Relaxed point defects in Ge8Se7S (P-1)

Each is one defect in a periodic cell, named by the atoms that it adds and removes. Nearby atoms may have rearranged, and its site needn't be the most stable one. Unless it was free, the lattice is the bulk crystal's, which may come from another functional.

One S vacancy (Ge48S5Se42, charge +2), relaxed in r2SCAN+rVV10:
95
Lattice="-0.8654 -5.8709 10.9001 -1.4196 9.7018 10.9133 -12.9297 -7.7623 0.0018" pbc="T T T"
Ge -7.54 -3.939 1.339
Ge -4.341 -1.919 1.275
Ge -10.85 -5.848 1.363
Ge -1.027 0.038 1.358
Se -7.232 -4.414 3.84
Se -10.505 -6.333 3.87
Se -3.974 -2.548 3.858
Se -0.783 -0.524 3.855
Ge -8.013 -6.83 4.135
Ge -10.327 -2.953 4.103
Ge -7.102 -0.979 4.072
Ge -3.884 0.935 4.065
Ge -0.576 2.826 4.064
Ge -4.731 -1.264 6.073
Ge -12.287 -10.684 6.822
Ge -5.784 -6.793 6.809
Ge -11.377 -4.84 6.803
Ge -8.14 -2.846 6.838
Ge -1.715 1.01 6.833
Ge -9.074 -8.677 6.879
Se -12.149 -7.26 7.109
Se -8.873 -5.286 7.092
Se -5.663 -3.402 7.107
Se -11.259 -1.433 7.051
Se -2.398 -1.442 7.087
Se -7.895 0.507 7.118
Se -4.806 2.372 7.095
Se -1.504 4.408 7.061
S -14.031 -0.43 9.244
Se -12.582 -10.205 9.332
S -9.365 -8.195 9.253
Se -6.085 -6.317 9.32
Se -2.811 -4.452 9.317
Se -11.667 -4.355 9.31
Se -8.524 -2.277 9.341
Se -10.681 1.427 9.268
Se -2.071 1.591 9.333
Se -7.574 3.476 9.337
Se -4.307 5.242 9.282
Ge -11.753 -7.776 9.6
Ge -8.626 -5.888 9.581
Ge -5.295 -3.902 9.622
Ge -2.147 -1.994 9.606
Ge -11.035 -1.919 9.565
Ge -8.195 0.208 9.637
Ge -4.423 2.477 9.6
Ge -1.197 3.975 9.575
Ge -13.976 -7.829 12.214
Ge -10.715 -5.791 12.248
Ge -7.613 -3.906 12.215
Ge -13.076 -2.019 12.251
Ge -4.265 -2.044 12.294
Ge -9.844 -0.023 12.274
Ge -6.596 1.976 12.274
Ge -3.486 3.828 12.309
Se -10.896 -9.298 12.503
Se -7.679 -7.353 12.489
Se -13.237 -5.39 12.508
Se -4.429 -5.383 12.483
Se -6.755 -1.499 12.468
Se -12.339 0.424 12.517
Se -3.555 0.397 12.49
Se -9.122 2.408 12.546
Se -2.658 6.237 12.524
S -9.989 -3.481 12.574
S -1.184 -3.53 12.583
S -5.851 4.288 12.632
Se -13.682 -8.356 14.705
Se -7.234 -4.424 14.722
Se -12.764 -2.514 14.745
Se -9.549 -0.571 14.731
Se -10.45 -6.374 14.771
Se -3.97 -2.53 14.794
Se -6.33 1.395 14.765
Se -3.097 3.32 14.766
Ge -10.262 -3.022 14.947
Ge -13.519 -4.94 14.997
Ge -7.058 -1.047 14.963
Ge -12.635 0.933 15.031
Ge -3.835 0.878 14.989
Ge -6.187 4.685 15.004
Ge -2.847 6.724 15.026
Ge -11.277 -4.928 17.595
Ge -4.86 -1.079 17.598
Ge -14.62 -6.759 17.726
Ge -8.147 -2.892 17.727
Ge -3.937 4.767 17.713
Se -14.368 -3.458 17.994
Se -11.209 -1.426 18.004
Se -7.987 0.499 18.014
Se -4.703 2.338 17.982
Ge -14.142 -4.032 20.499
Ge -10.935 -1.939 20.494
Ge -7.674 0.007 20.496
Ge -4.322 1.868 20.468

One S vacancy (Ge48S5Se42, charge -2), relaxed in r2SCAN+rVV10:
95
Lattice="-0.8654 -5.8709 10.9001 -1.4196 9.7018 10.9133 -12.9297 -7.7623 0.0018" pbc="T T T"
Ge -10.896 -5.819 1.338
Ge -7.56 -3.894 1.288
Ge -4.326 -1.935 1.262
Ge -1.079 0.068 1.333
Se -3.999 -2.505 3.746
Se -10.508 -6.361 3.825
Se -7.233 -4.449 3.772
Se -0.795 -0.527 3.827
Ge -10.351 -2.933 4.142
Ge -0.639 2.849 4.063
Ge -7.049 -1.024 4.219
Ge -3.878 0.891 4.178
Ge -12.288 -10.671 6.83
Ge -5.867 -6.699 6.847
Ge -11.429 -4.89 6.795
Ge -2.563 -4.828 6.759
Ge -5 -0.857 6.816
Ge -1.746 0.996 6.842
Ge -9.143 -8.646 6.927
Se -5.701 -3.352 6.919
Ge -8.231 -2.895 6.906
Se -8.93 -5.397 6.998
Se -2.481 -1.418 7.039
Se -12.177 -7.306 7.081
Se -4.763 2.579 7.093
Se -1.558 4.461 7.101
Se -11.209 -1.446 7.18
Se -7.736 0.431 7.421
Se -2.912 -4.298 9.243
Ge -5.852 -0.345 9.202
Se -12.609 -10.194 9.326
S -9.413 -8.186 9.265
Se -6.16 -6.156 9.315
Se -11.744 -4.442 9.305
S -14.062 -0.377 9.26
Se -2.097 1.456 9.317
Se -7.564 3.485 9.287
Se -4.34 5.463 9.305
Ge -5.434 -3.639 9.401
Se -8.436 -2.641 9.379
Se -10.784 1.464 9.388
Ge -8.683 -5.712 9.524
Ge -2.184 -1.889 9.5
Ge -11.767 -7.773 9.586
Ge -4.679 1.938 9.58
Ge -1.306 3.845 9.582
Ge -10.85 -2.078 9.67
Ge -3.53 3.821 12.085
Ge -13.988 -7.849 12.215
Ge -13.105 -2.006 12.202
Ge -4.329 -2.044 12.25
Ge -9.832 -0.099 12.233
Ge -6.578 1.946 12.194
Ge -10.687 -5.864 12.322
Ge -7.593 -3.956 12.267
Se -2.665 6.276 12.44
Se -10.928 -9.272 12.525
Se -7.673 -7.354 12.534
Se -13.221 -5.424 12.512
Se -4.454 -5.388 12.526
Se -6.819 -1.525 12.528
Se -12.336 0.412 12.514
Se -3.578 0.393 12.475
Se -9.115 2.357 12.501
S -5.883 4.262 12.532
S -9.976 -3.543 12.605
S -1.21 -3.492 12.587
Se -13.713 -8.336 14.732
Se -12.791 -2.526 14.709
Se -9.583 -0.591 14.744
Se -6.34 1.394 14.73
Se -3.109 3.318 14.67
Se -10.459 -6.379 14.837
Se -7.232 -4.461 14.795
Se -3.997 -2.507 14.751
Ge -6.138 4.758 14.911
Ge -2.937 6.719 14.935
Ge -13.56 -4.948 14.999
Ge -10.294 -3.045 14.978
Ge -7.078 -1.044 15.017
Ge -12.657 0.907 15.012
Ge -3.851 0.904 14.984
Ge -9.411 2.843 14.985
Ge -8.113 -3.041 17.678
Ge -4.912 -0.882 17.695
Ge -14.574 -6.745 17.813
Ge -11.113 -4.971 17.883
Se -14.414 -3.418 17.955
Se -11.233 -1.44 18.017
Se -8.049 0.581 18.012
Se -4.762 2.478 17.969
Ge -14.176 -3.95 20.458
Ge -10.931 -1.947 20.502
Ge -7.719 0.044 20.49
Ge -4.387 1.991 20.47

One S vacancy (Ge48S5Se42, charge +1, atomic moments summing to 0.5 μB), relaxed in r2SCAN+rVV10:
95
Lattice="-0.8654 -5.8709 10.9001 -1.4196 9.7018 10.9133 -12.9297 -7.7623 0.0018" pbc="T T T"
Ge -10.857 -5.846 1.348
Ge -7.547 -3.933 1.327
Ge -4.341 -1.9 1.288
Ge -1.032 0.043 1.344
Se -7.241 -4.411 3.84
Se -10.51 -6.334 3.859
Se -3.984 -2.527 3.852
Se -0.781 -0.529 3.852
Ge -8.019 -6.829 4.133
Ge -10.333 -2.956 4.096
Ge -7.124 -0.964 4.069
Ge -3.894 0.962 4.062
Ge -0.594 2.819 4.057
Ge -4.745 -1.218 6.07
Ge -12.272 -10.669 6.832
Ge -5.789 -6.785 6.826
Ge -11.391 -4.809 6.827
Ge -8.134 -2.848 6.833
Ge -1.7 1.009 6.833
Ge -9.076 -8.661 6.892
Se -2.397 -1.443 7.034
Se -12.127 -7.244 7.085
Se -8.888 -5.285 7.072
Se -5.654 -3.398 7.057
Se -11.222 -1.412 7.091
Se -7.912 0.509 7.09
Se -4.779 2.411 7.11
Se -1.534 4.396 7.099
Se -12.604 -10.17 9.335
S -9.374 -8.175 9.259
Se -6.101 -6.278 9.323
Se -2.845 -4.391 9.315
Se -11.685 -4.329 9.336
Se -8.387 -2.32 9.332
S -14.027 -0.431 9.266
Se -2.082 1.429 9.335
Se -10.736 1.453 9.318
Se -7.542 3.446 9.323
Se -4.305 5.346 9.332
Ge -7.525 0.093 9.546
Ge -4.653 1.697 9.539
Ge -11.768 -7.749 9.582
Ge -8.639 -5.865 9.566
Ge -5.325 -3.847 9.575
Ge -10.922 -1.892 9.593
Ge -2.179 -1.94 9.562
Ge -1.284 3.874 9.599
Ge -13.978 -7.836 12.228
Ge -10.723 -5.798 12.237
Ge -7.614 -3.904 12.205
Ge -13.097 -1.997 12.236
Ge -9.83 -0.028 12.217
Ge -3.51 3.832 12.244
Ge -4.276 -2.033 12.267
Ge -6.601 2.007 12.307
Se -10.905 -9.295 12.494
Se -7.685 -7.342 12.48
Se -13.246 -5.397 12.509
Se -4.436 -5.374 12.479
Se -6.76 -1.493 12.478
Se -12.338 0.434 12.511
Se -3.562 0.398 12.506
Se -9.122 2.412 12.543
Se -2.681 6.253 12.517
S -9.991 -3.489 12.558
S -1.183 -3.527 12.58
S -5.87 4.318 12.632
Se -13.691 -8.36 14.727
Se -7.25 -4.409 14.717
Se -12.777 -2.511 14.731
Se -9.559 -0.566 14.72
Se -3.107 3.325 14.743
Se -10.47 -6.372 14.759
Se -3.971 -2.517 14.774
Se -6.337 1.401 14.792
Ge -10.274 -3.012 14.935
Ge -13.539 -4.933 15.009
Ge -7.077 -1.04 14.984
Ge -12.634 0.926 15.027
Ge -3.842 0.896 15.021
Ge -6.192 4.697 15.006
Ge -2.859 6.727 15.026
Ge -11.306 -4.879 17.71
Ge -8.107 -2.914 17.706
Ge -4.884 -1.014 17.734
Ge -3.955 4.816 17.725
Ge -14.602 -6.784 17.785
Se -14.39 -3.424 17.982
Se -11.198 -1.414 18.02
Se -7.996 0.505 18.017
Se -4.707 2.39 17.985
Ge -14.136 -4.006 20.486
Ge -10.918 -1.965 20.508
Ge -7.657 0.006 20.501
Ge -4.346 1.894 20.484

One S vacancy (Ge48S5Se42, charge -1, atomic moments summing to 0.6 μB), relaxed in r2SCAN+rVV10:
95
Lattice="-0.8654 -5.8709 10.9001 -1.4196 9.7018 10.9133 -12.9297 -7.7623 0.0018" pbc="T T T"
Ge -4.328 -1.94 1.249
Ge -10.894 -5.822 1.346
Ge -7.569 -3.896 1.289
Ge -1.07 0.067 1.338
Se -4.005 -2.502 3.74
Se -10.516 -6.346 3.838
Se -7.242 -4.428 3.776
Se -0.805 -0.529 3.836
Ge -10.343 -2.929 4.128
Ge -3.892 0.882 4.12
Ge -0.621 2.838 4.076
Ge -7.083 -0.998 4.161
Ge -4.975 -1.009 6.683
Ge -12.297 -10.662 6.836
Ge -5.842 -6.746 6.813
Ge -2.55 -4.854 6.77
Ge -11.443 -4.849 6.823
Ge -9.129 -8.644 6.917
Se -5.675 -3.431 6.902
Ge -8.212 -2.881 6.905
Ge -1.778 1.002 6.87
Se -8.937 -5.349 7.02
Se -12.198 -7.273 7.098
Se -2.491 -1.439 7.08
Se -4.791 2.537 7.131
Se -1.547 4.437 7.126
Se -11.202 -1.431 7.182
Se -7.79 0.495 7.252
Ge -5.953 -0.271 8.951
Se -12.61 -10.186 9.337
S -9.416 -8.153 9.265
Se -6.146 -6.2 9.297
Se -11.71 -4.415 9.33
Se -2.889 -4.354 9.264
S -14.048 -0.389 9.273
Se -2.14 1.454 9.346
Se -7.567 3.461 9.281
Se -4.329 5.429 9.316
Ge -5.409 -3.734 9.391
Se -8.357 -2.493 9.37
Se -10.775 1.472 9.389
Ge -8.678 -5.766 9.526
Ge -11.789 -7.748 9.593
Ge -2.185 -1.932 9.556
Ge -4.749 1.973 9.645
Ge -1.295 3.85 9.614
Ge -10.81 -2.025 9.676
Ge -13.992 -7.852 12.23
Ge -7.602 -3.936 12.217
Ge -13.088 -2.013 12.213
Ge -9.842 -0.085 12.247
Ge -6.59 1.96 12.239
Ge -3.51 3.819 12.184
Ge -10.699 -5.843 12.291
Ge -4.293 -2.069 12.3
Se -10.934 -9.274 12.519
Se -7.677 -7.347 12.507
Se -13.232 -5.42 12.516
Se -4.453 -5.381 12.493
Se -6.788 -1.511 12.476
Se -12.344 0.415 12.524
Se -3.577 0.381 12.498
Se -9.12 2.374 12.514
Se -2.654 6.253 12.462
S -9.98 -3.522 12.579
S -1.211 -3.494 12.592
S -5.88 4.265 12.555
Se -13.707 -8.342 14.743
Se -7.237 -4.441 14.748
Se -12.776 -2.527 14.718
Se -9.569 -0.584 14.746
Se -6.339 1.395 14.746
Se -3.103 3.317 14.716
Se -10.468 -6.364 14.807
Se -3.994 -2.529 14.799
Ge -6.158 4.765 14.924
Ge -2.943 6.721 14.95
Ge -13.54 -4.949 15.005
Ge -10.274 -3.039 14.959
Ge -7.068 -1.052 14.973
Ge -12.662 0.918 15.021
Ge -3.846 0.896 15.005
Ge -9.425 2.863 14.999
Ge -8.123 -2.958 17.656
Ge -4.902 -0.927 17.718
Ge -14.573 -6.76 17.825
Ge -11.19 -4.932 17.866
Se -14.396 -3.421 17.962
Se -11.237 -1.414 18.036
Se -8.039 0.556 18.021
Se -4.747 2.441 17.972
Ge -14.172 -3.955 20.468
Ge -10.93 -1.945 20.523
Ge -7.706 0.015 20.499
Ge -4.372 1.964 20.474

One Ge vacancy (Ge47S6Se42, charge -2), relaxed in r2SCAN+rVV10:
95
Lattice="-0.8654 -5.8709 10.9001 -1.4196 9.7018 10.9133 -12.9297 -7.7623 0.0018" pbc="T T T"
Ge -10.863 -5.848 1.322
Ge -7.519 -3.924 1.325
Ge -4.303 -1.955 1.31
Ge -1.058 0.043 1.344
Se -10.504 -6.351 3.827
Se -7.242 -4.394 3.826
Se -4.004 -2.484 3.81
Se -0.78 -0.538 3.848
Ge -10.3 -2.94 4.112
Ge -7.086 -0.958 4.125
Ge -3.927 0.955 4.121
Ge -0.61 2.83 4.064
Ge -8.002 -6.803 4.151
Ge -12.251 -10.704 6.822
Ge -11.245 -4.912 6.774
Ge -4.941 -1.07 6.831
Ge -1.664 0.968 6.822
Ge -9.109 -8.569 6.879
Ge -5.856 -6.693 6.851
Ge -2.674 -4.737 6.851
Se -8.831 -5.425 6.987
Se -5.585 -3.461 7.014
Se -12.113 -7.316 7.081
Se -11.216 -1.423 7.131
Se -2.397 -1.447 7.095
Se -7.99 0.462 7.108
Se -4.756 2.427 7.058
Se -1.524 4.412 7.087
S -5.225 -0.498 9.224
S -14.069 -0.397 9.233
Se -12.54 -10.221 9.333
S -9.359 -8.229 9.263
Se -6.128 -6.289 9.332
Se -11.638 -4.376 9.297
Se -8.419 -2.453 9.313
Se -1.975 1.448 9.311
Se -10.786 1.48 9.339
Se -7.54 3.462 9.309
Se -4.328 5.401 9.308
Ge -8.668 -5.848 9.425
Se -2.851 -4.361 9.365
Ge -5.407 -3.812 9.45
Ge -4.518 1.805 9.546
Ge -11.727 -7.801 9.58
Ge -2.103 -1.937 9.589
Ge -7.624 -0.103 9.626
Ge -1.201 3.886 9.566
Ge -10.84 -1.956 9.652
Ge -7.685 -3.798 12
Ge -13.962 -7.841 12.234
Ge -10.718 -5.79 12.22
Ge -13.073 -2.026 12.233
Ge -4.287 -2.017 12.212
Ge -9.827 -0.055 12.229
Ge -6.599 1.981 12.243
Ge -3.491 3.837 12.242
Se -10.899 -9.305 12.503
Se -7.66 -7.356 12.513
Se -13.243 -5.399 12.514
Se -4.431 -5.396 12.523
Se -6.771 -1.458 12.495
Se -12.338 0.405 12.518
Se -3.532 0.407 12.508
Se -9.109 2.386 12.544
Se -2.651 6.247 12.503
S -10.042 -3.463 12.563
S -1.18 -3.524 12.588
S -5.86 4.285 12.605
Se -13.666 -8.359 14.733
Se -10.461 -6.363 14.726
Se -7.255 -4.416 14.656
Se -12.769 -2.52 14.743
Se -3.972 -2.51 14.716
Se -9.546 -0.588 14.73
Se -3.111 3.337 14.738
Se -6.326 1.393 14.752
Ge -13.544 -4.933 15.021
Ge -10.252 -3.04 14.956
Ge -7.059 -1.053 15.007
Ge -12.638 0.906 15.025
Ge -3.84 0.907 15.019
Ge -6.174 4.787 14.994
Ge -2.936 6.726 15.002
Ge -8.134 -2.989 17.709
Ge -4.887 -1 17.73
Ge -14.562 -6.766 17.78
Ge -11.339 -4.873 17.761
Se -14.442 -3.412 17.964
Se -11.189 -1.435 17.989
Se -8.027 0.563 17.973
Se -4.763 2.493 17.957
Ge -14.186 -3.958 20.436
Ge -7.704 0.038 20.446
Ge -4.381 1.964 20.43
Ge -10.915 -1.933 20.46

One interstitial S atom (Ge48S7Se42, charge -2), relaxed in r2SCAN+rVV10:
97
Lattice="-0.8654 -5.8709 10.9001 -1.4196 9.7018 10.9133 -12.9297 -7.7623 0.0018" pbc="T T T"
Ge -10.888 -5.811 1.316
Ge -1.082 0.138 1.263
Ge -4.34 -1.855 1.375
Ge -7.542 -3.9 1.463
Ge -5.099 -4.323 3.001
Se -10.509 -6.366 3.824
Se -0.765 -0.517 3.797
Se -4.012 -2.097 3.906
Se -7.618 -4.22 3.989
Ge -10.314 -3.028 4.058
Ge -1.608 -2.895 4.106
Ge -3.82 0.91 4.118
Ge -0.629 2.906 4.072
Ge -8.006 -6.729 4.157
Ge -7.066 -1.062 4.159
Ge -2.707 -4.81 6.618
Ge -5.817 -6.716 6.721
Ge -11.361 -4.849 6.81
Ge -1.662 0.974 6.801
Ge -9.017 -8.74 6.857
Ge -8.164 -2.897 6.891
Ge -4.958 -0.93 6.915
Se -4.751 2.453 7.037
Se -12.09 -7.294 7.052
Se -8.879 -5.344 7.129
Se -11.268 -1.397 7.145
Se -2.444 -1.432 7.116
Se -7.989 0.483 7.119
Se -1.519 4.421 7.113
Se -5.68 -3.363 7.174
S -9.334 -8.253 9.236
Se -12.554 -10.223 9.287
Se -11.673 -4.361 9.309
Se -2.881 -4.353 9.347
S -14.075 -0.375 9.256
S -5.23 -0.444 9.272
Se -1.958 1.444 9.293
Se -7.523 3.388 9.314
Se -4.289 5.385 9.287
Se -6.098 -6.323 9.375
Se -8.456 -2.429 9.378
Se -10.793 1.482 9.362
Ge -11.712 -7.809 9.545
Ge -4.496 1.878 9.534
Ge -8.598 -5.95 9.636
Ge -2.127 -1.96 9.618
Ge -10.948 -1.935 9.634
Ge -7.615 0.008 9.62
Ge -1.244 3.877 9.617
Ge -5.366 -3.891 9.678
Ge -13.939 -7.872 12.23
Ge -4.268 -2.07 12.227
S -5.513 3.783 12.208
Ge -10.612 -5.918 12.309
Ge -7.556 -4.075 12.293
Ge -13.121 -1.991 12.266
Ge -9.818 0.01 12.268
Ge -6.474 1.649 12.287
Ge -3.183 3.599 12.289
Se -11 -9.252 12.445
Se -7.721 -7.311 12.522
Se -13.113 -5.457 12.474
Se -4.44 -5.248 12.501
Se -6.773 -1.662 12.496
Se -12.339 0.433 12.518
Se -3.543 0.412 12.462
S -9.932 -3.597 12.598
S -1.19 -3.466 12.58
Se -8.992 2.415 12.592
Se -2.699 6.179 12.552
Se -13.743 -8.287 14.738
Se -12.742 -2.558 14.732
Se -3.97 -2.457 14.732
Se -9.524 -0.615 14.735
Se -10.424 -6.453 14.823
Se -7.202 -4.506 14.802
Se -6.27 1.169 14.777
Se -2.921 3.177 14.78
Ge -13.402 -5.049 14.974
Ge -10.255 -3.048 14.955
Ge -7.028 -1.202 14.989
Ge -3.737 0.739 14.992
Ge -12.648 0.906 15.007
S -5.805 4.149 15.605
Ge -8.128 -2.938 17.705
Ge -13.68 -1.042 17.7
Ge -4.88 -0.976 17.699
Ge -14.625 -6.757 17.798
Ge -11.356 -4.853 17.764
Se -14.405 -3.452 17.927
Se -11.185 -1.472 18.018
Se -7.964 0.432 17.993
Se -4.751 2.451 18.003
Ge -14.207 -3.926 20.409
Ge -10.879 -1.973 20.525
Ge -7.652 -0.04 20.471
Ge -4.397 1.953 20.475

One interstitial S atom (Ge48S7Se42, charge -1, atomic moments summing to 0.6 μB), relaxed in r2SCAN+rVV10:
97
Lattice="-0.8654 -5.8709 10.9001 -1.4196 9.7018 10.9133 -12.9297 -7.7623 0.0018" pbc="T T T"
Ge -4.346 -1.786 1.22
Ge -10.887 -5.849 1.325
Ge -7.657 -3.865 1.302
Ge -1.076 0.102 1.287
Ge -5.07 -4.379 3.249
Se -10.488 -6.385 3.83
Se -4.007 -2.175 3.793
Se -0.772 -0.554 3.823
Se -7.547 -4.268 3.852
Ge -10.326 -2.992 4.042
Ge -7.987 -6.787 4.131
Ge -1.586 -2.947 4.106
Ge -7.078 -1.049 4.135
Ge -3.845 0.927 4.131
Ge -0.615 2.867 4.083
Ge -5.804 -6.743 6.815
Ge -11.35 -4.853 6.806
Ge -2.651 -4.809 6.775
Ge -1.663 0.967 6.808
Ge -8.999 -8.736 6.864
Ge -8.152 -2.891 6.883
Ge -4.956 -0.912 6.917
Se -12.088 -7.295 7.053
Se -8.86 -5.345 7.104
Se -11.261 -1.401 7.121
Se -2.448 -1.441 7.11
Se -7.984 0.485 7.096
Se -4.75 2.457 7.053
Se -1.513 4.413 7.099
Se -5.671 -3.342 7.178
S -9.331 -8.24 9.24
Se -12.554 -10.224 9.29
Se -11.665 -4.359 9.303
S -14.037 -0.413 9.27
S -5.231 -0.415 9.271
Se -1.966 1.452 9.3
Se -7.528 3.382 9.315
Se -4.272 5.352 9.305
Se -6.097 -6.305 9.433
Se -2.872 -4.349 9.425
Se -8.454 -2.418 9.359
Se -10.776 1.468 9.353
Ge -11.717 -7.806 9.541
Ge -8.612 -5.924 9.618
Ge -10.947 -1.926 9.611
Ge -2.117 -1.942 9.617
Ge -7.621 0.02 9.593
Ge -4.492 1.898 9.551
Ge -1.238 3.885 9.593
Ge -5.366 -3.863 9.687
Ge -13.96 -7.87 12.21
Ge -4.267 -2.065 12.218
Ge -9.831 -0.032 12.248
Ge -10.638 -5.883 12.269
Ge -7.569 -4.052 12.276
Ge -13.094 -2.02 12.255
Ge -6.528 1.746 12.274
Ge -3.27 3.672 12.286
S -5.652 3.984 12.292
Se -11.025 -9.255 12.422
Se -7.731 -7.312 12.494
Se -13.148 -5.449 12.458
Se -4.439 -5.248 12.513
Se -6.77 -1.635 12.48
Se -12.344 0.417 12.512
Se -3.542 0.401 12.47
Se -2.67 6.177 12.542
S -9.943 -3.572 12.588
S -1.177 -3.501 12.597
Se -9.03 2.389 12.56
Se -13.717 -8.321 14.731
Se -12.744 -2.56 14.731
Se -3.963 -2.487 14.734
Se -9.527 -0.612 14.726
Se -10.435 -6.435 14.787
Se -7.215 -4.489 14.788
Se -6.284 1.202 14.756
Se -2.941 3.196 14.762
Ge -13.419 -5.045 14.952
Ge -10.255 -3.048 14.956
Ge -7.03 -1.176 14.965
Ge -3.756 0.769 14.984
Ge -12.642 0.879 15.006
S -5.745 4.097 15.767
Ge -11.354 -4.856 17.75
Ge -8.121 -2.931 17.702
Ge -13.68 -1.044 17.71
Ge -4.874 -0.972 17.708
Ge -14.622 -6.761 17.796
Se -14.386 -3.468 17.947
Se -11.179 -1.465 18.004
Se -7.949 0.417 18.008
Se -4.729 2.435 18.094
Ge -14.179 -3.959 20.428
Ge -10.887 -1.977 20.501
Ge -7.637 -0.06 20.486
Ge -4.348 1.901 20.537

One interstitial Se atom (Ge48S6Se43, charge -2), loosely relaxed in r2SCAN+rVV10:
97
Lattice="-0.8654 -5.8709 10.9001 -1.4196 9.7018 10.9133 -12.9297 -7.7623 0.0018" pbc="T T T"
Ge -10.887 -5.83 1.332
Ge -1.084 0.131 1.293
Ge -7.595 -3.868 1.39
Ge -4.355 -1.858 1.388
Ge -5.106 -4.263 2.887
Se -10.482 -6.375 3.831
Se -0.764 -0.529 3.821
Se -7.6 -4.208 3.916
Se -4.039 -2.052 3.924
Ge -10.304 -3.025 4.042
Ge -7.96 -6.721 4.137
Ge -1.647 -2.9 4.129
Ge -3.821 0.9 4.128
Ge -0.628 2.914 4.09
Ge -7.073 -1.07 4.159
Ge -2.679 -4.783 6.74
Ge -5.832 -6.721 6.824
Ge -11.354 -4.85 6.799
Ge -1.662 0.974 6.8
Ge -9.014 -8.734 6.861
Ge -8.153 -2.901 6.877
Ge -4.961 -0.926 6.915
Se -4.748 2.459 7.021
Se -12.086 -7.291 7.051
Se -8.868 -5.349 7.114
Se -11.267 -1.395 7.138
Se -2.449 -1.433 7.125
Se -7.992 0.485 7.106
Se -1.516 4.422 7.108
Se -5.67 -3.365 7.172
S -9.336 -8.241 9.238
Se -12.555 -10.219 9.285
Se -11.668 -4.359 9.3
S -14.063 -0.385 9.268
S -5.234 -0.441 9.269
Se -1.961 1.454 9.291
Se -7.521 3.382 9.299
Se -4.28 5.368 9.289
Se -6.101 -6.311 9.434
Se -2.881 -4.34 9.413
Se -8.455 -2.427 9.36
Se -10.788 1.483 9.359
Ge -11.717 -7.804 9.544
Ge -4.504 1.887 9.52
Ge -8.612 -5.931 9.634
Ge -10.946 -1.933 9.626
Ge -2.12 -1.937 9.632
Ge -7.616 0.011 9.609
Ge -1.241 3.883 9.612
Ge -5.377 -3.866 9.686
Ge -13.94 -7.869 12.215
Ge -4.266 -2.091 12.233
S -5.529 3.755 12.176
Ge -10.616 -5.915 12.299
Ge -7.559 -4.088 12.297
Ge -13.145 -1.997 12.271
Ge -9.827 0.002 12.261
Ge -6.48 1.615 12.282
Ge -3.195 3.592 12.293
Se -11.03 -9.25 12.423
Se -3.54 0.407 12.442
Se -7.733 -7.295 12.516
Se -13.111 -5.453 12.457
Se -4.435 -5.229 12.517
Se -6.773 -1.679 12.492
Se -12.35 0.43 12.515
S -9.938 -3.594 12.593
S -1.178 -3.475 12.603
Se -8.984 2.404 12.577
Se -2.723 6.171 12.572
Se -13.732 -8.284 14.729
Se -12.751 -2.56 14.731
Se -3.964 -2.445 14.738
Se -9.522 -0.613 14.73
Se -10.428 -6.452 14.815
Se -7.206 -4.514 14.802
Se -6.26 1.143 14.774
Se -2.906 3.157 14.781
Ge -10.26 -3.045 14.949
Ge -13.391 -5.063 14.957
Ge -7.026 -1.222 14.98
Ge -3.718 0.712 14.964
Ge -12.639 0.897 15.003
Se -5.787 4.13 15.568
Ge -8.124 -2.934 17.682
Ge -13.684 -1.034 17.698
Ge -4.876 -0.969 17.693
Ge -14.626 -6.753 17.804
Ge -11.358 -4.852 17.756
Se -14.407 -3.45 17.941
Se -11.188 -1.465 18.014
Se -7.958 0.436 18.006
Se -4.748 2.466 18.061
Ge -14.195 -3.934 20.426
Ge -10.875 -1.971 20.518
Ge -7.642 -0.059 20.483
Ge -4.381 1.93 20.518
